Relaxed point defects in KGaSi2Sb4Se12 (P-42c)

Each is one defect in a periodic cell, named by the atoms that it adds and removes. Nearby atoms may have rearranged, and its site needn't be the most stable one. Unless it was free, the lattice is the bulk crystal's, which may come from another functional.

One interstitial Sb atom (Ga4K4Sb17Se48Si8, charge +4, atomic moments summing to 0.7 μB), relaxed in r2SCAN+rVV10:
81
Lattice="0 10.6897 -10.1797 10.6897 0 -10.1797 -10.6897 0 -10.1797" pbc="T T T"
Se 1.568 9.483 -26.989
Ga 0.008 10.678 -25.585
Sb 2.278 7.702 -25.305
Se 4.117 9.357 -24.373
Se -1.126 9.127 -24.126
K -0.503 5.649 -22.948
Si -5.33 8.08 -22.854
Se 3.78 6.783 -21.802
Se 1.168 9.049 -21.816
Se 6.454 9.363 -21.503
Se -4.347 9.514 -21.378
Sb -2.457 7.945 -20.584
Ga 0.016 10.678 -20.477
Ga 10.682 10.68 -20.349
Sb -7.829 8.193 -20.033
Sb 2.788 8.694 -19.862
Se -1.256 4.444 -19.353
Se 1.717 1.108 -19.12
Se 1.187 6.756 -19.144
Se 8.989 9.537 -19.099
Se 6.937 6.832 -18.954
Se -1.679 9.828 -18.98
Se 3.609 3.854 -18.86
Se -4.076 6.939 -18.815
Si -2.629 5.474 -17.834
Si 2.496 5.568 -17.714
K -5.693 10.273 -17.651
Se -1.543 1.175 -16.828
Se 6.559 3.839 -16.792
Se -4.009 3.994 -16.769
Se -6.668 6.687 -16.773
Se 4.086 6.853 -16.748
Se 1.535 9.607 -16.451
Se 9.392 6.411 -16.38
Se -1.26 6.555 -16.361
Se 1.237 4.301 -16.302
Sb 2.925 2.414 -15.535
Sb 7.75 8.298 -15.534
Sb -2.904 8.375 -15.51
Sb -2.269 2.946 -15.137
Sb 8.189 2.899 -14.933
Sb 2.471 7.812 -14.89
Se -4.135 1.289 -14.266
Se 6.325 1.248 -14.203
Se 4.344 9.457 -14.177
Se 1.149 1.526 -13.938
Se -6.698 4.106 -13.889
Se -3.966 6.595 -13.882
Se 3.838 4.018 -13.694
Se 6.84 6.681 -13.705
Se -1.116 8.942 -13.717
Si -5.315 2.64 -12.878
K 0.493 5.038 -12.752
Si -5.32 8.055 -12.827
Si 5.328 2.618 -12.678
Se -3.608 3.872 -11.815
Se -1.09 1.626 -11.659
Se 6.746 4.07 -11.632
Se 3.951 6.622 -11.625
Se 9.577 1.651 -11.541
Se 1.102 9.023 -11.547
Se -6.383 1.413 -11.287
Se 4.354 1.18 -11.2
Sb -8.601 2.729 -10.895
Sb -2.085 7.965 -10.911
Sb 2.461 2.745 -10.402
Sb -5.308 5.226 -10.171
Sb 7.827 2.501 -9.852
Sb -2.774 2.02 -9.776
Se 1.263 6.244 -9.173
Se -1.223 3.983 -9.003
Se 1.689 0.865 -8.786
Se 4.082 3.746 -8.633
Si 2.635 5.213 -7.656
Si -2.573 5.151 -7.594
K 5.694 0.42 -7.491
Se -1.538 1.099 -6.288
Se 1.252 4.141 -6.189
Sb 2.902 2.329 -5.324
Ga -0.003 0.017 -4.79
Se 1.118 1.767 -3.522

One interstitial Sb atom (Ga4K4Sb17Se48Si8, charge +2, atomic moments summing to 0.5 μB), loosely relaxed in r2SCAN+rVV10:
81
Lattice="0 10.6897 -10.1797 10.6897 0 -10.1797 -10.6897 0 -10.1797" pbc="T T T"
Se 1.512 9.541 -26.816
Sb -2.908 8.451 -25.57
Sb 2.359 7.755 -25.199
Se 4.25 9.365 -24.411
Se -1.124 9.148 -23.887
Si -5.345 8.083 -22.838
K -0.144 5.532 -22.691
Se 3.96 6.513 -21.912
Se 1.189 8.855 -21.764
Se 6.406 9.408 -21.546
Se -4.287 9.431 -21.316
Sb 2.414 2.916 -20.604
Sb -2.423 7.737 -20.609
Ga 0.095 10.381 -20.285
Sb -7.903 8.304 -20.165
Sb 3.026 8.127 -20.088
Se -1.228 4.266 -19.323
Se 1.382 6.285 -19.252
Se 1.614 1.054 -19.041
Se 9.065 9.693 -19.042
Se -4.088 6.707 -18.896
Se -1.558 9.418 -18.872
Se 4.085 3.732 -18.751
Se 6.466 7.131 -18.714
Si -2.655 5.279 -17.857
Si 2.695 5.226 -17.709
K -5.939 10.521 -17.715
Si 7.783 5.617 -17.628
Se -4.049 3.807 -16.811
Se -6.664 6.782 -16.808
Se -1.528 1.128 -16.657
Se 1.558 9.385 -16.709
Se 6.561 4.034 -16.566
Se 4.069 6.66 -16.596
Se -1.293 6.384 -16.394
Se 1.241 4.193 -16.282
Se 9.375 6.578 -16.333
Sb -2.968 8.257 -15.686
Sb 2.818 2.329 -15.375
Ga 0.005 10.608 -15.351
Ga -0.008 0.007 -15.157
Sb -2.372 2.897 -15.025
Sb 8.349 2.961 -14.977
Sb 2.393 7.75 -14.912
Se 6.485 1.295 -14.3
Se -4.239 1.223 -14.233
Se 4.275 9.414 -14.18
Se -1.285 9.146 -13.959
Se -6.818 3.977 -13.931
Se -3.897 6.59 -13.894
Se 1.008 1.634 -13.703
Se 3.874 4.008 -13.681
Se 6.828 6.708 -13.706
K -0.381 5.814 -13.001
Si -5.384 2.602 -12.826
Si 5.441 2.631 -12.763
Si -5.331 7.97 -12.794
Se -3.933 4.027 -11.772
Se 9.653 1.701 -11.708
Se 6.871 4.084 -11.74
Se 1.023 8.997 -11.698
Se 3.915 6.633 -11.639
Se 4.497 1.206 -11.275
Se -6.416 1.279 -11.284
Se -0.969 1.758 -11.026
Sb 2.526 2.839 -10.601
Sb -2.465 7.836 -10.393
Sb 7.867 2.39 -10.013
Sb -3.238 2.473 -9.833
Se -1.82 4.66 -9.248
Se 1.227 6.352 -9.182
Se 1.988 0.768 -8.903
Se 4.103 3.88 -8.801
Sb 0.166 2.811 -8.553
Si 2.696 5.34 -7.774
K 5.885 0.097 -7.675
Se -1.622 1.173 -6.566
Se 1.334 4.19 -6.269
Sb 2.967 2.22 -5.444
Se 1.173 1.51 -3.796
Ga 0.002 0.022 -0.149

Se in place of one K atom (Ga4K3Sb16Se49Si8, charge +1), relaxed in r2SCAN+rVV10:
80
Lattice="0 10.6897 -10.1797 10.6897 0 -10.1797 -10.6897 0 -10.1797" pbc="T T T"
Se 1.515 9.486 -26.905
Ga -0.021 10.598 -25.417
Sb 2.512 7.822 -25.269
Se 4.411 9.454 -24.462
Se -1.078 8.971 -23.979
K 0.524 5.808 -22.695
Se 3.908 6.684 -21.832
Se 1.198 9.182 -21.728
Se 6.457 9.419 -21.465
Se -4.369 9.377 -21.399
Sb 2.328 2.869 -20.634
Sb -2.393 7.855 -20.642
Sb -7.855 8.271 -20.199
Sb 2.917 8.322 -20.033
Se -1.21 4.146 -19.35
Se 1.269 6.425 -19.286
Se 1.604 1.021 -19.025
Se 9.076 9.524 -18.97
Se 4.021 3.83 -18.874
Se -3.981 6.666 -18.943
Se 6.57 6.877 -18.871
Se -1.647 9.622 -18.929
Si -2.577 5.228 -17.874
Si 2.631 5.289 -17.826
Si 7.934 5.399 -17.827
K 5.652 10.624 -17.671
Se -6.6 6.812 -16.905
Se -4.037 3.828 -16.809
Se 4 6.761 -16.733
Se 1.564 9.58 -16.71
Se -1.663 1.018 -16.635
Se 6.53 4.104 -16.58
Se 1.266 4.175 -16.364
Se 9.394 6.391 -16.357
Se -1.234 6.256 -16.348
Sb 2.829 2.19 -15.711
Sb -3.015 8.082 -15.738
Sb 7.8 8.288 -15.463
Ga -0.066 10.635 -15.31
Sb -2.417 2.841 -15.006
Sb 2.32 7.787 -15.009
Sb 8.426 3.469 -14.928
Se -4.365 1.284 -14.235
Se 4.264 9.366 -14.247
Se 3.975 3.897 -14.023
Se -1.353 9.122 -14.028
Se 7.017 1.339 -13.894
Se 1.109 1.563 -13.91
Se -6.905 4.071 -13.853
Se -3.901 6.57 -13.765
Se 6.807 6.612 -13.735
Si 5.292 2.615 -12.751
Si -5.456 2.673 -12.779
Si -5.31 8.047 -12.757
K -0.305 5.223 -12.724
Si 5.309 8.001 -12.73
Se 6.82 3.967 -11.737
Se -3.998 4.051 -11.684
Se 3.838 6.565 -11.749
Se 1.01 8.984 -11.695
Se 9.516 1.524 -11.616
Se -1.232 1.619 -11.596
Se 4.234 1.226 -11.307
Se -6.521 1.269 -11.349
Sb 2.364 2.929 -10.501
Sb -2.393 7.753 -10.461
Ga -0.051 0.052 -10.18
Ga -0.013 10.611 -10.235
Sb -3.064 2.336 -9.944
Sb 7.802 2.308 -9.898
Se 1.239 6.339 -9.208
Se -1.437 4.242 -9.103
Se 1.535 1.217 -8.785
Se 4.05 3.848 -8.736
Si 2.66 5.346 -7.725
Se -1.729 1.413 -6.515
Se 1.279 4.317 -6.217
Se -3.904 0.559 -6.039
Sb 2.826 2.381 -5.418
Se 0.884 1.733 -3.838

Se in place of one K atom (Ga4K3Sb16Se49Si8, charge -1), loosely relaxed in r2SCAN+rVV10:
80
Lattice="0 10.6897 -10.1797 10.6897 0 -10.1797 -10.6897 0 -10.1797" pbc="T T T"
Se 1.605 9.52 -26.828
Sb 2.339 7.629 -25.262
Ga 0.084 10.656 -25.333
Se 4.1 9.192 -24.199
Se -1.083 9.02 -23.984
K 0.281 5.671 -22.657
Se 1.176 9.011 -21.746
Se 3.888 6.412 -21.647
Se -4.314 9.34 -21.468
Se 6.288 9.321 -21.438
Sb 2.349 2.855 -20.601
Sb -2.375 7.798 -20.649
Ga 0.023 10.672 -20.413
Sb -7.831 8.301 -20.242
Sb 2.895 8.211 -20.02
Se -1.247 4.213 -19.278
Se 1.196 6.402 -19.241
Se 1.513 0.985 -19.078
Se -1.63 9.612 -19.006
Se 8.99 9.612 -19.018
Se -4.007 6.749 -18.898
Se 6.609 6.836 -18.824
Se 3.9 3.814 -18.724
Si -2.613 5.317 -17.804
K 5.269 10.514 -17.774
Si 2.482 5.293 -17.7
Se -4.034 3.859 -16.758
Se 6.75 3.96 -16.758
Se -6.611 6.789 -16.848
Se 3.985 6.732 -16.734
Se 1.611 9.57 -16.732
Se -1.532 1.084 -16.579
Se 9.511 6.538 -16.422
Se -1.327 6.452 -16.3
Se 1.14 4.323 -16.184
Sb 2.921 2.188 -15.726
Sb -3.093 8.319 -15.671
Sb 7.857 8.363 -15.552
Sb -2.381 2.878 -14.978
Sb 2.339 7.806 -15.017
Se 4.278 9.405 -14.26
Se -4.305 1.288 -14.196
Se 6.789 1.294 -14.097
Se 4.059 3.935 -14.092
Se -1.294 9.207 -14.036
Se 6.814 6.624 -13.896
Se 1.316 1.49 -13.788
Se -6.835 4.053 -13.824
Se -3.884 6.619 -13.789
Si 5.427 2.73 -12.79
K -0.192 5.415 -12.848
Si 5.353 7.99 -12.812
Si -5.382 2.676 -12.726
Si -5.452 7.828 -12.651
Se 3.849 6.587 -11.809
Se 9.417 1.613 -11.679
Se -3.917 4.06 -11.653
Se 6.829 4.131 -11.673
Se 0.963 8.953 -11.7
Se -1.104 1.647 -11.593
Se 4.371 1.306 -11.369
Se -6.423 1.296 -11.244
Sb 2.439 2.898 -10.574
Sb -2.457 7.784 -10.459
Ga -0.113 10.648 -10.334
Sb -2.9 2.386 -9.891
Sb 7.743 2.408 -9.906
Se -1.296 4.376 -9.221
Se 1.318 6.351 -9.218
Se 1.729 1.089 -8.908
Se 4.107 3.859 -8.79
Si 2.717 5.311 -7.734
Si -2.596 5.429 -7.655
Se -1.441 1.319 -6.665
Se 1.317 4.238 -6.277
Se -5.188 0.82 -5.76
Sb 2.908 2.364 -5.398
Ga -0.019 0.035 -5.212
Sb -2.078 3.09 -4.971
Se 1.115 1.592 -3.734

Se in place of one K atom (Ga4K3Sb16Se49Si8, charge -3), loosely relaxed in r2SCAN+rVV10:
80
Lattice="0 10.6897 -10.1797 10.6897 0 -10.1797 -10.6897 0 -10.1797" pbc="T T T"
Se 1.548 9.581 -26.917
Ga -0.058 10.663 -25.499
Sb 2.29 7.785 -25.246
Se 4.239 9.346 -24.433
Se -1.141 8.997 -24.149
K 0.039 5.148 -23.019
Si -5.217 8.033 -22.954
Se 3.864 6.599 -21.822
Se 1.095 9.066 -21.831
Se -3.979 9.487 -21.739
Se 6.401 9.355 -21.458
Sb 2.393 2.915 -20.654
Sb -2.394 7.79 -20.594
Ga -0.002 0.063 -20.398
Sb 2.861 8.336 -20.13
Sb -7.523 8.521 -19.515
Se -1.316 4.293 -19.266
Se 1.251 6.446 -19.282
Se -1.609 9.604 -18.977
Se 8.994 9.639 -19.013
Se 1.283 1.45 -18.901
Se 4.037 3.897 -18.87
Se 6.686 6.724 -18.94
Se -4.099 6.908 -18.787
Se -5.968 10.163 -18.699
Si -2.69 5.42 -17.824
Si 2.65 5.362 -17.833
Se 4.091 6.827 -16.831
Se -1.677 1.162 -16.678
Se 6.591 3.849 -16.74
Se -4.054 3.966 -16.709
Se -6.782 6.605 -16.746
Se 1.613 9.613 -16.608
Se 9.455 6.323 -16.476
Se 1.304 4.337 -16.301
Se -1.288 6.465 -16.347
Sb 7.804 8.188 -15.668
Sb 2.904 2.374 -15.567
Sb -2.875 8.367 -15.488
Ga 0.016 10.649 -15.097
Sb 8.232 2.85 -14.959
Sb -2.349 2.968 -14.977
Sb 2.533 7.849 -15.001
Se 4.484 9.426 -14.341
Se 6.292 1.305 -14.165
Se -4.29 1.378 -14.237
Se 1.069 1.601 -13.938
Se -6.838 4.126 -13.88
Se 6.817 6.55 -13.9
Se -3.907 6.623 -13.8
Se 3.795 4.055 -13.729
Se -1.017 8.939 -13.749
Si -5.413 2.747 -12.771
Si -5.392 7.991 -12.756
Si 5.258 2.665 -12.653
K 0.694 5.944 -12.485
Se -1.206 1.585 -11.659
Se -3.927 4.064 -11.667
Se 9.414 1.612 -11.634
Se 6.667 4.108 -11.575
Se 4.041 6.84 -11.551
Se -6.413 1.293 -11.356
Se 1.438 9.289 -11.385
Se 4.235 1.245 -11.225
Sb -2.339 7.791 -10.48
Sb 2.322 2.959 -10.385
Ga -0.058 0.004 -10.265
Sb -3.116 2.184 -10.014
Sb 7.731 2.415 -9.897
Se 1.218 5.814 -9.26
Se -1.395 3.989 -9.143
Se 1.503 1.106 -8.809
Se 4.053 3.67 -8.568
Si -2.659 5.204 -7.702
Si 2.533 5.117 -7.638
K 5.53 0.297 -7.519
Se -1.631 0.995 -6.338
Se 1.177 4.043 -6.121
Sb 2.875 2.286 -5.281
Se 1.14 1.572 -3.528

Se in place of one K atom (Ga4K3Sb16Se49Si8, charge +2, atomic moments summing to 0.6 μB), loosely relaxed in r2SCAN+rVV10:
80
Lattice="0 10.6897 -10.1797 10.6897 0 -10.1797 -10.6897 0 -10.1797" pbc="T T T"
Se 1.466 9.475 -26.965
Ga -0.066 10.61 -25.497
Sb 2.439 7.841 -25.291
Se 4.329 9.486 -24.471
Se -1.117 9.01 -24.017
Si 5.318 8.076 -22.974
Si -5.356 7.997 -22.871
K 0.471 5.821 -22.702
Se 3.885 6.677 -21.872
Se 1.183 9.175 -21.748
Se 6.423 9.417 -21.497
Se -4.345 9.401 -21.387
Sb 2.332 2.896 -20.661
Sb -2.401 7.858 -20.598
Sb -7.831 8.276 -20.145
Sb 2.916 8.323 -20.067
Se -1.251 4.204 -19.341
Se 1.278 6.438 -19.288
Se 1.588 1.1 -18.992
Se 9.072 9.511 -19.025
Se 4.062 3.86 -18.941
Se 6.568 6.86 -18.936
Se -1.621 9.613 -18.9
Se -3.975 6.768 -18.805
Si 2.676 5.3 -17.871
Si 7.918 5.389 -17.864
Si -2.588 5.251 -17.819
K 5.573 10.539 -17.646
Se -6.646 6.822 -16.896
Se -4.064 3.863 -16.773
Se 4.045 6.763 -16.765
Se -1.717 1.022 -16.702
Se 1.567 9.524 -16.659
Se 6.525 4.067 -16.618
Se 1.298 4.174 -16.431
Se 9.359 6.385 -16.384
Se -1.177 6.225 -16.296
Sb 2.854 2.207 -15.717
Sb -2.858 8.108 -15.666
Sb 7.761 8.276 -15.47
Ga 0.013 10.614 -15.219
Sb -2.437 2.809 -15.013
Sb 8.436 3.475 -14.972
Sb 2.376 7.716 -14.994
Se -4.382 1.251 -14.252
Se 4.281 9.335 -14.226
Se 1.076 1.563 -13.98
Se 3.924 3.937 -13.993
Se 6.986 1.404 -13.888
Se -6.895 4.077 -13.878
Se -4.005 6.589 -13.869
Se -1.26 9.112 -13.893
Se 6.824 6.604 -13.71
Si -5.464 2.66 -12.805
Si 5.241 2.655 -12.721
K -0.077 4.918 -12.706
Se -3.989 4.046 -11.738
Se 6.817 3.959 -11.723
Se 3.892 6.563 -11.661
Se 1.146 9.136 -11.701
Se -1.209 1.592 -11.6
Se 9.543 1.582 -11.594
Se -6.538 1.267 -11.369
Se 4.208 1.233 -11.297
Sb -2.406 7.751 -10.527
Sb 2.338 2.901 -10.441
Ga -0.036 0.034 -10.168
Ga -0.003 10.659 -10.223
Sb -3.063 2.33 -9.985
Sb 7.805 2.313 -9.867
Se 1.211 6.362 -9.222
Se -1.433 4.206 -9.104
Se 1.558 1.151 -8.743
Se 4.03 3.87 -8.715
Si 2.615 5.36 -7.726
Se -1.713 1.343 -6.469
Se 1.243 4.315 -6.222
Se -3.904 0.497 -6.002
Sb 2.826 2.399 -5.442
Se 0.916 1.762 -3.818

Se in place of one K atom (Ga4K3Sb16Se49Si8, charge -2, atomic moments summing to 0.6 μB), loosely relaxed in r2SCAN+rVV10:
80
Lattice="0 10.6897 -10.1797 10.6897 0 -10.1797 -10.6897 0 -10.1797" pbc="T T T"
Se 1.607 9.615 -26.955
Ga -0.045 10.664 -25.568
Sb 2.28 7.813 -25.262
Se 4.239 9.359 -24.443
Se -1.11 9.021 -24.172
K 0.14 5.074 -23.028
Si 5.273 7.992 -22.941
Si -5.192 8.052 -22.939
Se 3.838 6.593 -21.845
Se 1.082 9.043 -21.83
Se -3.953 9.472 -21.707
Se 6.369 9.351 -21.451
Sb 2.41 2.936 -20.674
Sb -2.375 7.772 -20.551
Ga -0.056 0.1 -20.387
Ga -0.045 10.667 -20.438
Sb 2.86 8.325 -20.137
Sb -7.674 8.443 -19.785
Se -1.333 4.313 -19.265
Se 1.25 6.436 -19.299
Se -1.612 9.621 -18.956
Se 9.029 9.596 -19.014
Se 1.313 1.439 -18.942
Se 4.025 3.9 -18.858
Se 6.69 6.719 -18.932
Se -6.045 9.975 -18.781
Se -4.095 6.937 -18.737
Si -2.699 5.415 -17.797
Si 2.65 5.384 -17.833
Se 6.629 3.833 -16.789
Se 4.095 6.85 -16.831
Se -1.698 1.157 -16.712
Se -4.076 3.98 -16.675
Se -6.764 6.598 -16.706
Se 1.592 9.586 -16.58
Se 9.435 6.338 -16.417
Se 1.306 4.351 -16.306
Se -1.289 6.455 -16.324
Sb 2.91 2.393 -15.581
Sb 7.8 8.216 -15.641
Sb -2.88 8.363 -15.49
Ga 0.015 10.646 -15.067
Sb -2.358 2.944 -14.987
Sb 8.235 2.885 -14.957
Sb 2.513 7.815 -14.992
Se 4.429 9.422 -14.27
Se 6.287 1.335 -14.187
Se -4.285 1.353 -14.211
Se 1.066 1.596 -13.975
Se 6.819 6.552 -13.877
Se -6.832 4.091 -13.849
Se -3.929 6.633 -13.809
Se 3.777 4.077 -13.734
Se -1.041 8.938 -13.737
Si -5.389 2.726 -12.738
Si 5.255 2.695 -12.679
K 0.57 5.747 -12.542
Se -3.897 4.07 -11.666
Se -1.155 1.597 -11.648
Se 9.37 1.622 -11.631
Se 6.659 4.121 -11.579
Se 4.039 6.816 -11.537
Se 1.331 9.276 -11.447
Se 4.229 1.247 -11.257
Se -6.381 1.303 -11.276
Sb -2.372 7.782 -10.503
Sb 2.352 2.873 -10.394
Sb -2.999 2.266 -9.965
Sb 7.708 2.446 -9.877
Se -1.297 4.097 -9.151
Se 1.24 6.075 -9.163
Se 1.563 1.032 -8.811
Se 4.034 3.699 -8.573
Si -2.624 5.234 -7.698
Si 2.546 5.147 -7.601
K 5.542 0.296 -7.506
Se -1.586 1.043 -6.32
Se 1.179 4.022 -6.14
Sb 2.882 2.27 -5.268
Se 1.153 1.57 -3.508

Se in place of one Ga atom (Ga3K4Sb16Se49Si8, charge +1), relaxed in r2SCAN+rVV10:
80
Lattice="0 10.6897 -10.1797 10.6897 0 -10.1797 -10.6897 0 -10.1797" pbc="T T T"
Se 1.645 9.61 -27.073
Sb 2.339 7.846 -25.322
Se 4.245 9.448 -24.549
Se -1.129 9.078 -24.268
K -0.127 5.785 -23.062
Si -5.414 8.075 -22.829
Se 3.762 6.613 -22.084
Se 1.043 9.044 -21.897
Se 6.314 9.284 -21.511
Se -4.335 9.446 -21.362
Sb 2.52 3.078 -20.756
Sb -2.421 7.845 -20.609
Ga 0.004 10.684 -20.464
Sb 2.887 8.305 -20.285
Sb -2.959 2.485 -19.766
Sb -7.731 8.206 -19.772
Se 0.012 0.017 -19.613
Se 1.3 6.479 -19.299
Se -1.265 4.385 -19.226
Se 6.459 6.516 -19.053
Se 4.212 4.122 -19.033
Se -1.62 9.667 -19.008
Se 2.101 1.461 -18.864
Se -4.043 6.933 -18.776
Se 8.536 9.282 -18.824
Si 2.786 5.473 -17.883
Si -2.616 5.486 -17.751
K 4.979 10.455 -17.832
Se -1.622 1.105 -16.891
Se 6.566 3.688 -16.79
Se 4.12 6.983 -16.798
Se -4.035 4.014 -16.741
Se -6.657 6.674 -16.744
Se 1.547 9.583 -16.592
Se 1.47 4.38 -16.357
Se 9.211 6.296 -16.376
Se -1.186 6.498 -16.3
Sb 3.03 2.437 -15.588
Sb 7.66 8.246 -15.614
Ga 0.005 0.003 -15.487
Sb -2.764 8.394 -15.452
Sb -2.333 2.853 -15.135
Ga 0 10.681 -15.093
Sb 8.307 2.905 -14.992
Sb 2.389 7.773 -14.994
Se -4.232 1.233 -14.375
Se 6.527 1.227 -14.07
Se 1.134 1.6 -14.062
Se 4.173 9.455 -14.09
Se -6.739 4.042 -13.945
Se -3.941 6.635 -13.93
Se 3.954 4.012 -13.688
Se 6.743 6.676 -13.695
Se -1.014 9.024 -13.677
Si -5.266 2.661 -12.909
Si -5.417 8.016 -12.9
K 0.079 4.92 -12.839
Si 5.421 2.614 -12.639
Se -3.764 4.06 -11.897
Se -1.039 1.635 -11.713
Se 6.938 3.986 -11.581
Se 3.752 6.709 -11.587
Se -6.321 1.399 -11.341
Se 4.341 1.243 -11.173
Se 9.634 1.414 -11.081
Se 1.054 9.289 -11.08
Sb -2.514 7.641 -10.518
Sb 2.419 2.838 -10.429
Sb -2.887 2.362 -10.103
Se -1.298 4.18 -9.111
Se 1.261 6.311 -9.052
Se 1.632 1.007 -8.831
Se 4.038 3.759 -8.597
Si -2.797 5.192 -7.71
K -4.948 0.204 -7.612
Si 2.609 5.206 -7.575
Se -1.556 1.086 -6.408
Se 1.183 4.19 -6.122
Sb 2.761 2.287 -5.286
Se 1.014 1.659 -3.505

Se in place of one Si atom (Ga4K4Sb16Se49Si7, charge +2), loosely relaxed in r2SCAN+rVV10:
80
Lattice="0 10.6897 -10.1797 10.6897 0 -10.1797 -10.6897 0 -10.1797" pbc="T T T"
Se 1.665 9.499 -26.899
Ga 0.009 10.591 -25.562
Sb 2.45 7.733 -25.206
Se 4.329 9.401 -24.439
Se -0.987 9.022 -24.024
K -0.237 5.215 -23.108
Se 4.045 6.672 -21.857
Se 1.202 9.011 -21.593
Se -4.326 9.395 -21.471
Se 6.489 9.44 -21.489
Sb 2.172 2.797 -20.734
Sb -2.391 7.847 -20.679
Sb -7.802 8.267 -20.139
Sb 3.335 8.432 -20.098
Sb -2.768 2.393 -19.999
Se 1.075 7.188 -19.902
Se -1.108 4.303 -19.282
Se 1.577 1.002 -19.029
Se -1.691 9.675 -19.002
Se 3.647 3.962 -18.861
Se -3.951 6.77 -18.878
Se 9.085 9.492 -18.907
Se 6.528 6.844 -18.78
K -5.281 10.229 -17.979
Si -7.96 5.328 -17.815
Se 2.034 5.332 -17.797
Si -2.498 5.362 -17.817
Si 7.943 5.355 -17.805
Se 6.516 3.879 -16.819
Se -6.554 6.792 -16.777
Se -3.959 3.961 -16.742
Se 3.682 6.684 -16.746
Se -1.695 1.042 -16.64
Se 1.556 9.627 -16.627
Se -1.099 6.431 -16.374
Se 9.371 6.376 -16.341
Se 1.103 3.538 -15.791
Sb -2.771 8.32 -15.628
Sb 3.313 2.24 -15.53
Sb 7.837 8.31 -15.487
Sb 8.232 2.947 -15.068
Sb -2.401 2.855 -14.952
Sb 2.198 7.875 -14.895
Se 4.282 9.315 -14.294
Se -4.349 1.312 -14.162
Se 6.465 1.25 -14.153
Se 1.165 1.677 -14.058
Se -3.787 6.645 -13.888
Se -1.158 9.203 -13.868
Se 4.02 4.002 -13.773
Se 6.833 6.608 -13.779
Se -6.854 4.103 -13.738
Si -5.216 8.048 -12.811
Si 5.327 7.97 -12.754
Si -5.381 2.734 -12.686
Si 5.449 2.632 -12.641
K -0.232 5.474 -12.527
Se -3.875 4.103 -11.659
Se 3.883 6.574 -11.693
Se 9.512 1.49 -11.593
Se -1.012 1.681 -11.615
Se 1.071 8.94 -11.633
Se 6.858 4.051 -11.549
Se 4.301 1.272 -11.208
Se -6.413 1.388 -11.142
Sb 2.44 2.942 -10.426
Sb -2.455 7.738 -10.372
Ga -0.042 10.559 -10.212
Ga 0.006 0.11 -10.092
Sb -2.859 2.401 -9.952
Se -1.32 4.34 -9.103
Se 1.327 6.36 -9.112
Se 1.684 1.141 -8.752
Se 4.128 3.858 -8.665
K 5.457 0.461 -7.451
Se -1.599 1.22 -6.556
Se 1.316 4.295 -6.172
Sb 2.879 2.402 -5.306
Ga -0.039 0.12 -5.085
Se 1.046 1.737 -3.647

Se in place of one Sb atom (Ga4K4Sb15Se49Si8, charge +1), loosely relaxed in r2SCAN+rVV10:
80
Lattice="0 10.6897 -10.1797 10.6897 0 -10.1797 -10.6897 0 -10.1797" pbc="T T T"
Se 1.547 9.452 -26.847
Sb 2.323 7.699 -25.129
Se 4.166 9.374 -24.316
Se -1.252 9.617 -23.977
Si 5.292 8.006 -22.876
Si -5.311 8.077 -22.926
K -0.244 4.902 -22.812
Se 0.494 8.805 -22.389
Se 3.757 6.545 -21.928
Se -4.237 9.414 -21.432
Se 6.304 9.34 -21.325
Ga -0.114 10.54 -20.695
Sb 2.411 2.878 -20.606
Sb -2.472 7.67 -20.609
Se 2.619 8.097 -20.47
Ga 0.045 0.041 -20.233
Sb -7.719 8.262 -20.035
Se 1.232 6.51 -19.41
Se -1.354 4.405 -19.215
Se -1.52 9.477 -19.071
Se 4.088 4.036 -18.958
Se 1.717 1.13 -18.862
Se 9.024 9.66 -18.903
Se 6.766 6.838 -18.754
Se -4.155 6.904 -18.756
K 4.771 10.13 -18.207
Si 2.709 5.485 -17.905
Si -2.742 5.449 -17.722
K -5.554 10.415 -17.687
Se 4.096 6.941 -16.848
Se -1.515 1.337 -16.667
Se 6.716 3.934 -16.735
Se -6.664 6.679 -16.669
Se 1.567 9.556 -16.654
Se -4.098 3.98 -16.648
Se 1.331 4.433 -16.422
Se -1.304 6.515 -16.3
Se 9.57 6.422 -16.215
Sb 3.005 2.556 -15.657
Sb 7.911 8.307 -15.55
Ga 0.147 0.202 -15.366
Sb -2.91 8.375 -15.433
Ga 0.004 10.666 -15.196
Sb 8.356 2.814 -15.037
Sb 2.448 7.823 -15.008
Sb -2.38 3.017 -14.929
Se 6.401 1.283 -14.246
Se 4.339 9.454 -14.243
Se -4.217 1.321 -14.148
Se 1.293 1.742 -13.939
Se 3.986 4.172 -13.853
Se 6.872 6.693 -13.808
Se -1.088 9.053 -13.763
Se -6.779 4.011 -13.704
Se -3.904 6.645 -13.723
Si 5.408 2.741 -12.792
Si -5.285 2.658 -12.638
K 0.236 5.625 -12.648
Se 6.878 4.109 -11.701
Se 3.939 6.649 -11.68
Se -1.102 1.75 -11.622
Se 9.582 1.65 -11.461
Se -3.897 4.104 -11.541
Se 1.184 9.121 -11.47
Se 4.351 1.337 -11.352
Se -6.358 1.276 -11.163
Sb 2.393 2.812 -10.502
Sb -2.346 7.853 -10.403
Sb 7.757 2.462 -9.851
Sb -2.832 2.409 -9.841
Se 1.701 0.712 -9.166
Se -1.188 4.304 -9.069
Se 1.355 6.334 -9.126
Se 4.023 3.693 -8.639
Si 2.67 5.219 -7.609
Si -2.519 5.37 -7.548
Se -1.584 1.022 -6.509
Se 1.284 4.11 -6.163
Sb 2.934 2.298 -5.268
Se 1.103 1.598 -3.609
